Relaxed structures: Fm-3m Al(100) on Pnma GaO2H(100)

10 cells of Al(100) on 6 of GaO2H(100), with [021] along [010]; the film is strained by +0.7% and +0.1% in the plane and −0.3% along its normal. The learned potential PET-MAD placed the film on the substrate, for up to three pairs of terminations. DFT then relaxed up to 6 Å on each side of the interface, with the rest of the substrate held and the rest of the film rigid, and the same atoms of each slab alone.

The interface (Al60Ga48H48O96), relaxed in r2SCAN+rVV10:
252
Lattice="8.9039 0 0 0 8.9584 0 0 0 44.8" pbc="T T F"
O 0.743 0.598 7.266
O 3.711 0.598 7.266
O 6.679 0.598 7.266
O 0.743 5.077 7.266
O 3.711 5.077 7.266
O 6.679 5.077 7.266
H 0.743 1.562 7.434
H 3.711 1.562 7.434
H 6.679 1.562 7.434
H 0.743 6.041 7.434
H 3.711 6.041 7.434
H 6.679 6.041 7.434
Ga 2.225 4.251 8.26
Ga 5.193 4.251 8.26
Ga 8.161 4.251 8.26
Ga 2.225 8.73 8.26
Ga 5.193 8.73 8.26
Ga 8.161 8.73 8.26
O 0.741 3.043 8.64
O 3.709 3.043 8.64
O 6.677 3.043 8.64
O 0.741 7.522 8.64
O 3.709 7.522 8.64
O 6.677 7.522 8.64
O 2.224 0.855 9.817
O 5.192 0.855 9.817
O 8.16 0.855 9.817
O 2.224 5.334 9.817
O 5.192 5.334 9.817
O 8.16 5.334 9.817
Ga 0.74 1.997 10.26
Ga 3.708 1.997 10.26
Ga 6.676 1.997 10.26
Ga 0.74 6.477 10.26
Ga 3.708 6.477 10.26
Ga 6.676 6.477 10.26
H 2.225 4.064 10.793
H 5.193 4.064 10.793
H 8.161 4.064 10.793
H 2.225 8.543 10.793
H 5.193 8.543 10.793
H 8.161 8.543 10.793
O 2.227 3.116 11.118
O 5.195 3.116 11.118
O 8.162 3.116 11.118
O 2.227 7.595 11.118
O 5.195 7.595 11.118
O 8.162 7.595 11.118
O 0.742 1.352 12.221
O 3.71 1.352 12.221
O 6.678 1.352 12.221
O 0.742 5.831 12.221
O 3.71 5.831 12.221
O 6.678 5.831 12.221
H 0.742 0.406 12.568
H 3.71 0.406 12.568
H 6.678 0.406 12.568
H 0.742 4.886 12.568
H 3.71 4.886 12.568
H 6.678 4.886 12.568
Ga 2.226 2.479 13.071
Ga 5.194 2.479 13.071
Ga 8.162 2.479 13.071
Ga 2.226 6.959 13.071
Ga 5.194 6.959 13.071
Ga 8.162 6.959 13.071
O 0.742 3.614 13.562
O 3.71 3.614 13.562
O 6.678 3.614 13.562
O 0.742 8.094 13.562
O 3.71 8.094 13.562
O 6.678 8.094 13.562
O 2.226 1.375 14.665
O 5.194 1.375 14.665
O 8.162 1.375 14.665
O 2.226 5.854 14.665
O 5.194 5.854 14.665
O 8.162 5.854 14.665
Ga 0.742 0.24 15.156
Ga 3.71 0.24 15.156
Ga 6.678 0.24 15.156
Ga 0.742 4.719 15.156
Ga 3.71 4.719 15.156
Ga 6.678 4.719 15.156
H 2.226 2.646 15.659
H 5.194 2.646 15.659
H 8.162 2.646 15.659
H 2.226 7.125 15.659
H 5.194 7.125 15.659
H 8.162 7.125 15.659
O 2.226 3.592 16.006
O 5.194 3.592 16.006
O 8.162 3.592 16.006
O 2.226 8.071 16.006
O 5.194 8.071 16.006
O 8.162 8.071 16.006
O 0.742 0.887 17.103
O 3.71 0.887 17.103
O 6.678 0.887 17.103
O 0.742 5.367 17.103
O 3.71 5.367 17.103
O 6.678 5.367 17.103
H 0.742 1.833 17.45
H 3.71 1.833 17.45
H 6.678 1.833 17.45
H 0.742 6.313 17.45
H 3.71 6.313 17.45
H 6.678 6.313 17.45
Ga 2.226 4.239 17.952
Ga 5.194 4.239 17.952
Ga 8.162 4.239 17.952
Ga 2.226 8.719 17.952
Ga 5.194 8.719 17.952
Ga 8.162 8.719 17.952
O 0.742 3.105 18.443
O 3.71 3.105 18.443
O 6.678 3.105 18.443
O 0.742 7.584 18.443
O 3.71 7.584 18.443
O 6.678 7.584 18.443
O 2.226 0.865 19.547
O 5.194 0.865 19.547
O 8.162 0.865 19.547
O 2.226 5.344 19.547
O 5.194 5.344 19.547
O 8.162 5.344 19.547
Ga 0.742 2 20.038
Ga 3.71 2 20.038
Ga 6.678 2 20.038
Ga 0.742 6.479 20.038
Ga 3.71 6.479 20.038
Ga 6.678 6.479 20.038
H 2.226 4.073 20.54
H 5.194 4.073 20.54
H 8.162 4.073 20.54
H 2.226 8.552 20.54
H 5.194 8.552 20.54
H 8.162 8.552 20.54
O 2.226 3.127 20.887
O 5.194 3.127 20.887
O 8.162 3.127 20.887
O 2.226 7.606 20.887
O 5.194 7.606 20.887
O 8.162 7.606 20.887
O 0.743 1.348 21.987
O 3.698 1.373 21.971
O 6.681 1.351 21.963
O 3.732 5.835 21.962
O 6.679 5.834 21.995
O 0.723 5.852 21.991
H 3.713 0.433 22.333
H 6.698 0.423 22.311
H 0.76 4.921 22.345
H 3.704 4.913 22.323
H 0.71 0.423 22.359
H 6.656 4.901 22.353
Ga 5.179 2.471 22.826
Ga 8.164 2.48 22.814
Ga 2.203 7.028 22.82
Ga 5.196 6.996 22.76
Ga 2.235 2.465 22.855
Ga 8.165 6.905 22.924
O 6.658 3.586 23.349
O 3.723 8.103 23.265
O 0.763 3.574 23.358
O 3.708 3.588 23.444
O 6.686 8.03 23.391
O 0.697 8.081 23.443
O 5.2 1.267 24.319
O 2.244 5.913 24.315
O 2.236 1.284 24.391
O 8.115 1.385 24.388
O 5.204 5.815 24.354
O 8.175 5.686 24.452
Ga 3.769 0.159 24.915
Ga 6.683 0.201 24.989
Ga 0.688 0.304 25.05
Ga 6.712 4.496 25.03
Ga 0.848 4.636 24.973
Ga 3.611 4.732 25.023
H 5.339 6.436 25.097
H 5.288 2.362 25.306
H 8.115 2.514 25.378
H 2.418 2.104 25.568
H 2.259 6.716 25.556
H 8.4 6.429 25.689
O 5.482 3.145 25.926
O 8.121 3.412 25.891
O 2.646 2.5 26.493
O 2.292 7.16 26.485
O 6.233 5.456 26.623
O 8.566 6.67 26.675
Al 2.183 4.125 27.204
Al 3.796 7.939 27.237
Al 4.673 5.28 27.561
Al 6.454 8.897 27.582
Al 0.26 0.637 27.681
Al 5.622 2.492 27.65
Al 8.335 3.259 27.725
Al 7.315 6.138 27.85
Al 1.08 6.887 27.753
Al 3.023 1.425 27.853
Al 3.845 3.392 29.521
Al 4.783 0.678 29.631
Al 7.378 1.565 29.625
Al 1.19 2.438 29.594
Al 6.484 4.236 29.623
Al 0.258 5.096 29.598
Al 2.912 6.037 29.577
Al 5.524 7.023 29.561
Al 2.055 8.677 29.585
Al 8.241 7.92 29.657
Al 0.285 0.694 31.602
Al 2.944 1.557 31.594
Al 5.584 2.458 31.603
Al 8.252 3.355 31.594
Al 2.035 4.256 31.588
Al 4.703 5.153 31.606
Al 7.367 6.051 31.629
Al 1.152 6.961 31.642
Al 3.84 7.818 31.618
Al 6.514 8.744 31.652
Al 4.715 0.673 33.6
Al 7.387 1.569 33.6
Al 1.154 2.465 33.6
Al 3.825 3.361 33.6
Al 6.496 4.257 33.6
Al 0.263 5.153 33.6
Al 2.935 6.049 33.6
Al 5.606 6.944 33.6
Al 8.277 7.84 33.6
Al 2.044 8.736 33.6
Al 0.26 0.672 35.607
Al 2.931 1.568 35.607
Al 5.602 2.464 35.607
Al 8.274 3.36 35.607
Al 2.041 4.255 35.607
Al 4.712 5.151 35.607
Al 7.383 6.047 35.607
Al 1.15 6.943 35.607
Al 3.822 7.839 35.607
Al 6.493 8.735 35.607
Al 4.712 0.671 37.63
Al 7.383 1.567 37.63
Al 1.151 2.463 37.63
Al 3.822 3.359 37.63
Al 6.493 4.255 37.63
Al 0.26 5.151 37.63
Al 2.932 6.046 37.63
Al 5.603 6.942 37.63
Al 8.274 7.838 37.63
Al 2.041 8.734 37.63

The strained slab of Fm-3m Al(100) alone (Al60), relaxed in r2SCAN+rVV10:
60
Lattice="8.9039 0 0 0 8.9584 0 0 0 24" pbc="T T F"
Al 0.278 0.69 7.068
Al 2.95 1.586 7.068
Al 5.621 2.482 7.068
Al 8.292 3.378 7.068
Al 2.059 4.273 7.068
Al 4.73 5.169 7.068
Al 7.402 6.065 7.068
Al 1.169 6.961 7.068
Al 3.84 7.857 7.068
Al 6.511 8.753 7.068
Al 4.731 0.69 9.033
Al 7.402 1.586 9.033
Al 1.169 2.482 9.033
Al 3.84 3.378 9.033
Al 6.511 4.274 9.033
Al 0.279 5.17 9.033
Al 2.95 6.065 9.033
Al 5.621 6.961 9.033
Al 8.292 7.857 9.033
Al 2.06 8.753 9.033
Al 0.279 0.69 11.044
Al 2.95 1.586 11.044
Al 5.621 2.482 11.044
Al 8.293 3.378 11.044
Al 2.06 4.274 11.044
Al 4.731 5.17 11.044
Al 7.402 6.065 11.044
Al 1.169 6.961 11.044
Al 3.841 7.857 11.044
Al 6.512 8.753 11.044
Al 4.731 0.691 13.007
Al 7.403 1.586 13.007
Al 1.17 2.482 13.007
Al 3.841 3.378 13.007
Al 6.512 4.274 13.007
Al 0.279 5.17 13.007
Al 2.951 6.066 13.007
Al 5.622 6.962 13.007
Al 8.293 7.857 13.007
Al 2.06 8.753 13.007
Al 0.276 0.689 15.014
Al 2.947 1.585 15.014
Al 5.618 2.481 15.014
Al 8.29 3.377 15.014
Al 2.057 4.273 15.014
Al 4.728 5.168 15.014
Al 7.399 6.064 15.014
Al 1.166 6.96 15.014
Al 3.838 7.856 15.014
Al 6.509 8.752 15.014
Al 4.728 0.688 17.037
Al 7.399 1.584 17.037
Al 1.167 2.48 17.037
Al 3.838 3.376 17.037
Al 6.509 4.272 17.037
Al 0.276 5.168 17.037
Al 2.947 6.064 17.037
Al 5.619 6.959 17.037
Al 8.29 7.855 17.037
Al 2.057 8.751 17.037
